Relaxed structures: P63/mmc Ta2GaC(0001) on P42/mnm IrO2(100)

8 cells of Ta2GaC(0001) on 5 of IrO2(100), with [11-20] along [001]; the film is strained by +4.2% and +2.0% in the plane and −3.2% along its normal. The learned potential PET-MAD placed the film on the substrate, for up to three pairs of terminations. DFT then relaxed up to 6 Å on each side of the interface, with the rest of the substrate held and the rest of the film rigid, and the same atoms of each slab alone.

The interface (16 C, 16 Ga, 30 Ir, 60 O and 32 Ta atoms), relaxed in r2SCAN+rVV10:
154
Lattice="3.1588 0 0 0 22.3507 0 0 0 40.32" pbc="T T F"
O 3.157 1.662 7.318
O 3.157 6.132 7.318
O 3.157 10.602 7.318
O 3.157 15.072 7.318
O 3.157 19.543 7.318
Ir 1.576 2.199 8.32
Ir 1.576 6.669 8.32
Ir 1.576 11.139 8.32
Ir 1.576 15.61 8.32
Ir 1.576 20.08 8.32
O 3.156 3.123 9.169
O 3.156 7.593 9.169
O 3.156 12.063 9.169
O 3.156 16.534 9.169
O 3.156 21.004 9.169
O 1.58 0.891 9.719
O 1.58 5.361 9.719
O 1.58 9.831 9.719
O 1.58 14.301 9.719
O 1.58 18.771 9.719
Ir 0 0.009 10.562
Ir 0 4.479 10.562
Ir 0 8.95 10.562
Ir 0 13.42 10.562
Ir 0 17.89 10.562
O 1.58 3.613 11.433
O 1.58 8.083 11.433
O 1.58 12.553 11.433
O 1.58 17.023 11.433
O 1.58 21.493 11.433
O 3.158 1.378 11.953
O 3.158 5.848 11.953
O 3.158 10.318 11.953
O 3.158 14.789 11.953
O 3.158 19.259 11.953
Ir 1.579 2.235 12.82
Ir 1.579 6.705 12.82
Ir 1.579 11.175 12.82
Ir 1.579 15.646 12.82
Ir 1.579 20.116 12.82
O 0 3.09 13.675
O 0 7.56 13.675
O 0 12.03 13.675
O 0 16.5 13.675
O 0 20.971 13.675
O 1.579 0.855 14.2
O 1.579 5.325 14.2
O 1.579 9.795 14.2
O 1.579 14.265 14.2
O 1.579 18.735 14.2
Ir 0 8.938 15.041
Ir 0 13.423 15.045
Ir 0 0.004 15.069
Ir 0 4.462 15.075
Ir 0 17.87 15.059
O 1.579 12.544 15.834
O 1.579 3.594 15.945
O 1.579 8.085 15.881
O 1.579 16.983 15.88
O 1.579 21.462 15.886
O 0 5.861 16.43
O 0.001 10.3 16.416
O 0.001 1.372 16.483
O 0 14.76 16.491
O 3.158 19.213 16.478
Ir 1.581 11.209 17.205
Ir 1.58 6.726 17.285
Ir 1.579 15.668 17.319
Ir 1.579 20.108 17.296
Ir 1.58 2.245 17.363
O 0.001 12.135 17.937
O 0 7.593 18.13
O 0 16.619 18.064
O 3.158 21.026 18.052
O 0.001 3.068 18.215
O 1.579 5.354 18.637
O 1.579 9.96 18.695
O 1.579 0.874 18.77
O 1.58 14.429 18.864
O 1.58 18.908 18.855
Ir 0 9.133 19.524
Ir 3.158 0.006 19.628
Ir 0 17.955 19.649
Ir 0 13.498 19.686
Ir 3.158 5.229 19.93
O 1.58 12.264 20.009
O 1.58 16.746 20.235
O 1.579 21.344 20.57
O 1.58 8.236 20.7
O 1.579 2.611 20.89
Ta 1.579 0.765 21.792
Ta 0 3.582 21.773
Ta 1.58 6.348 21.814
Ta 1.579 12.043 21.906
Ta 0 14.763 21.941
Ta 1.58 17.715 21.928
Ta 0.001 20.302 21.874
Ta 0 9.198 22.016
C 0 1.732 23.084
C 1.58 4.506 23.073
C 0 7.292 23.071
C 1.579 10.174 23.139
C 0 12.93 23.145
C 1.579 15.767 23.057
C 1.58 21.226 23.146
C 0 18.564 23.181
Ta 1.58 2.668 24.279
Ta 0 5.436 24.272
Ta 1.58 8.217 24.3
Ta 0 11.046 24.322
Ta 1.579 13.891 24.305
Ta 0 16.668 24.286
Ta 0 22.235 24.282
Ta 1.58 19.479 24.375
Ga 1.579 0.838 26.407
Ga 3.158 3.632 26.407
Ga 1.579 6.426 26.407
Ga 3.158 9.22 26.407
Ga 1.579 12.014 26.407
Ga 3.158 14.808 26.407
Ga 1.579 17.602 26.407
Ga 3.158 20.395 26.407
Ta 1.581 2.684 28.496
Ta 0.002 5.478 28.496
Ta 1.581 8.272 28.496
Ta 0.002 11.066 28.496
Ta 1.581 13.859 28.496
Ta 0.002 16.653 28.496
Ta 1.581 19.447 28.496
Ta 0.002 22.241 28.496
C 0.005 1.749 29.7
C 1.585 4.542 29.7
C 0.005 7.336 29.7
C 1.585 10.13 29.7
C 0.005 12.924 29.7
C 1.585 15.718 29.7
C 0.005 18.512 29.7
C 1.585 21.305 29.7
Ta 1.586 0.813 30.892
Ta 0.007 3.607 30.892
Ta 1.586 6.401 30.892
Ta 0.007 9.195 30.892
Ta 1.586 11.989 30.892
Ta 0.007 14.783 30.892
Ta 1.586 17.576 30.892
Ta 0.007 20.37 30.892
Ga 1.583 2.667 32.975
Ga 0.004 5.461 32.975
Ga 1.583 8.255 32.975
Ga 0.004 11.049 32.975
Ga 1.583 13.842 32.975
Ga 0.004 16.636 32.975
Ga 1.583 19.43 32.975
Ga 0.004 22.224 32.975

The strained slab of P63/mmc Ta2GaC(0001) alone (16 C, 16 Ga and 32 Ta atoms), relaxed in r2SCAN+rVV10:
64
Lattice="3.1588 0 0 0 22.3507 0 0 0 25.6" pbc="T T F"
Ta 1.574 0.923 7.301
Ta 3.154 3.717 7.301
Ta 1.574 6.511 7.301
Ta 3.154 9.304 7.301
Ta 1.574 12.098 7.301
Ta 3.154 14.892 7.301
Ta 1.574 17.686 7.301
Ta 3.154 20.48 7.301
C 3.154 1.85 8.424
C 1.574 4.644 8.424
C 3.154 7.438 8.424
C 1.574 10.232 8.424
C 3.154 13.026 8.424
C 1.574 15.82 8.424
C 3.154 18.613 8.424
C 1.574 21.407 8.424
Ta 1.575 2.78 9.634
Ta 3.154 5.574 9.634
Ta 1.575 8.367 9.634
Ta 3.154 11.161 9.634
Ta 1.575 13.955 9.634
Ta 3.154 16.749 9.634
Ta 1.575 19.543 9.634
Ta 3.154 22.337 9.634
Ga 1.573 0.935 11.743
Ga 3.153 3.729 11.743
Ga 1.573 6.523 11.743
Ga 3.153 9.316 11.743
Ga 1.573 12.11 11.743
Ga 3.153 14.904 11.743
Ga 1.573 17.698 11.743
Ga 3.153 20.492 11.743
Ta 1.576 2.78 13.832
Ta 3.155 5.574 13.832
Ta 1.576 8.368 13.832
Ta 3.155 11.162 13.832
Ta 1.576 13.956 13.832
Ta 3.155 16.75 13.832
Ta 1.576 19.544 13.832
Ta 3.155 22.337 13.832
C 3.158 1.845 15.035
C 1.579 4.639 15.035
C 3.158 7.433 15.035
C 1.579 10.227 15.035
C 3.158 13.02 15.035
C 1.579 15.814 15.035
C 3.158 18.608 15.035
C 1.579 21.402 15.035
Ta 1.581 0.91 16.228
Ta 0.001 3.704 16.228
Ta 1.581 6.498 16.228
Ta 0.001 9.291 16.228
Ta 1.581 12.085 16.228
Ta 0.001 14.879 16.228
Ta 1.581 17.673 16.228
Ta 0.001 20.467 16.228
Ga 1.578 2.764 18.311
Ga 3.157 5.557 18.311
Ga 1.578 8.351 18.311
Ga 3.157 11.145 18.311
Ga 1.578 13.939 18.311
Ga 3.157 16.733 18.311
Ga 1.578 19.527 18.311
Ga 3.157 22.32 18.311
